Relaxed surfaces of GeGa2Te2 (P3m1)

Miller indices refer to the conventional cell with roughly a = 4.1 Å, c = 20.2 Å. A slab's termination, or an adsorbate's site, needn't be the most stable one. Unless it was free, the lattice is the bulk crystal's, which may come from another functional.

A (0001) slab (4 Ga, 2 Ge and 4 Te atoms), relaxed in r2SCAN+rVV10 with the first 4 atoms held:
10
Lattice="4.0594 0 0 -2.0297 3.5155 0 0 0 30.8917" pbc="T T F"
Te 0 2.344 12.081
Te 0 0 15.608
Ga 2.03 1.172 16.862
Ge 2.03 1.172 19.287
Te 0 2.344 7.132
Ga 0 0 8.391
Ga 0 0 10.818
Ge 0 2.344 20.081
Ga 0 2.344 22.507
Te 0 0 23.76

A (11-20) slab (24 Ga, 12 Ge and 24 Te atoms), relaxed in r2SCAN+rVV10:
60
Lattice="7.031 0 0 0 20.1637 0 0 0 24.4084" pbc="T T F"
Ge 4.906 20.098 6.746
Te 6.71 3.886 6.873
Te 0.046 16.384 6.91
Te 2.442 7.512 6.985
Te 2.432 12.615 6.993
Ga 1.768 2.601 7.381
Ga 4.987 17.764 7.506
Ge 2.671 0.382 7.617
Ga 0.453 8.83 7.747
Ga 0.453 11.28 7.748
Ga 3.477 8.844 9.019
Ga 3.48 11.286 9.02
Te 3.546 16.123 9.041
Ge 5.797 0.366 9.135
Ga 5.776 2.803 9.083
Te 3.358 3.946 9.089
Ga 1.15 17.243 9.082
Te 5.774 7.473 9.168
Te 5.785 12.645 9.166
Ge 1.113 19.68 9.293
Ga 2.236 2.81 11.238
Te 6.926 4.071 11.155
Te 2.322 7.623 11.151
Ga 6.97 8.834 11.188
Ga 6.971 11.281 11.184
Te 2.323 12.49 11.155
Te 7.011 16.051 11.179
Ga 4.648 17.268 11.182
Ge 4.649 19.703 11.152
Ge 2.323 0.376 11.275
Ge 5.838 0.376 13.133
Ga 5.751 2.81 13.171
Ga 3.455 8.834 13.22
Ga 3.456 11.281 13.225
Te 3.495 16.051 13.23
Ga 1.132 17.268 13.226
Te 3.411 4.071 13.253
Te 5.837 7.623 13.258
Te 5.839 12.49 13.254
Ge 1.134 19.703 13.256
Ge 4.629 19.68 15.116
Te 2.259 7.473 15.241
Te 2.269 12.645 15.243
Ge 2.281 0.366 15.274
Ga 2.261 2.803 15.325
Te 6.873 3.946 15.319
Ga 4.665 17.243 15.327
Ga 6.993 8.844 15.39
Ga 6.995 11.286 15.389
Te 0.031 16.123 15.367
Ga 3.968 8.83 16.661
Ga 3.969 11.28 16.661
Ge 6.187 0.382 16.792
Ga 1.471 17.764 16.902
Ga 5.284 2.601 17.027
Te 5.957 7.512 17.423
Te 5.948 12.615 17.415
Te 3.194 3.886 17.536
Te 3.561 16.384 17.498
Ge 1.391 20.098 17.662

A (10-18) slab (24 Ga, 12 Ge and 24 Te atoms), relaxed in r2SCAN+rVV10 with the first 27 atoms held:
60
Lattice="4.0594 0 0 0 34.6055 0 0 0 29.1423" pbc="T T F"
Ge 2.03 18.182 11.548
Ga 0 13.911 11.625
Ga 0 34.059 11.57
Te 0 25.551 11.77
Te 0 3.507 13.202
Te 0 9.372 13.337
Te 0 29.514 13.275
Ga 0 0.867 13.541
Ga 0 21.01 13.481
Ge 0 15.325 13.596
Ge 2.03 16.739 13.558
Ga 2.03 31.202 13.618
Ga 2.03 11.054 13.673
Te 2.03 22.694 13.819
Te 2.03 0.65 15.251
Te 2.03 26.656 15.324
Te 2.03 6.515 15.386
Ga 2.03 18.153 15.529
Ge 2.03 12.468 15.645
Ge 0 13.882 15.607
Ga 2.03 32.615 15.59
Ga 0 8.197 15.722
Ga 0 28.345 15.667
Te 0 19.837 15.867
Te 0 32.398 17.299
Te 0 23.799 17.372
Ga 0 15.296 17.578
Te 2.03 3.324 6.9
Te 2.03 18.225 7.35
Ga 0 4.953 7.436
Ga 0 19.666 8.27
Te 0 0.689 9.201
Te 0 15.066 9.199
Ge 2.03 22.786 9.29
Ga 2.03 2.415 9.438
Ga 2.03 16.723 9.618
Ga 0 5.542 9.791
Ge 0 21.477 9.841
Te 2.03 6.534 11.171
Te 2.03 32.386 11.214
Te 2.03 12.226 11.278
Ga 2.03 3.795 11.486
Ge 0 19.577 11.493
Ga 2.03 24.019 11.503
Te 0 3.426 17.513
Ga 2.03 5.001 17.642
Ge 2.03 11.009 17.617
Ga 2.03 25.341 17.617
Ga 0 29.747 17.639
Ge 0 9.614 17.706
Te 2.03 16.966 17.925
Ge 0 7.627 19.278
Te 2.03 29.445 19.307
Ga 2.03 12.448 19.561
Ga 2.03 26.812 19.73
Ge 2.03 6.319 19.828
Te 0 14.096 19.993
Ga 0 9.438 20.851
Te 0 26.174 21.156
Te 2.03 10.871 21.779

A (01-14) slab (16 Ga, 8 Ge and 16 Te atoms), relaxed in r2SCAN+rVV10 with the first 16 atoms held:
40
Lattice="4.0594 0 0 0 24.5828 0 0 0 24.7864" pbc="T T F"
Ge 2.03 21.553 10.197
Ge 0 21.573 11.612
Ga 0 0.971 11.693
Ga 2.03 11.275 11.65
Te 2.03 6.909 11.838
Te 0 17.215 11.794
Te 0 12.981 11.889
Te 0 3.341 12.897
Ga 2.03 9.285 13.038
Ga 0 19.583 12.999
Ge 0 23.564 13.08
Ga 0 13.286 14.534
Ge 2.03 23.584 14.495
Ga 2.03 2.982 14.577
Te 0 8.92 14.721
Te 2.03 19.226 14.678
Te 0 23.355 7.098
Ge 0 19.612 7.277
Ga 0 17.152 7.591
Ga 2.03 6.831 7.673
Te 2.03 15.546 8.375
Te 0 5.059 8.538
Ge 2.03 19.633 8.736
Ga 2.03 23.509 8.692
Te 2.03 10.958 8.927
Ga 0 9.257 9.094
Te 2.03 1.276 10.002
Ga 2.03 17.636 10.142
Ga 0 7.063 10.17
Te 2.03 14.899 15.04
Ge 2.03 0.941 15.933
Ga 0 11.316 15.926
Ga 2.03 21.589 15.972
Te 2.03 5.027 16.348
Ga 0 3.4 17.131
Ge 0 0.925 17.39
Te 2.03 11.333 17.613
Ga 2.03 14.058 17.629
Te 0 21.809 17.56
Te 0 14.991 18.872
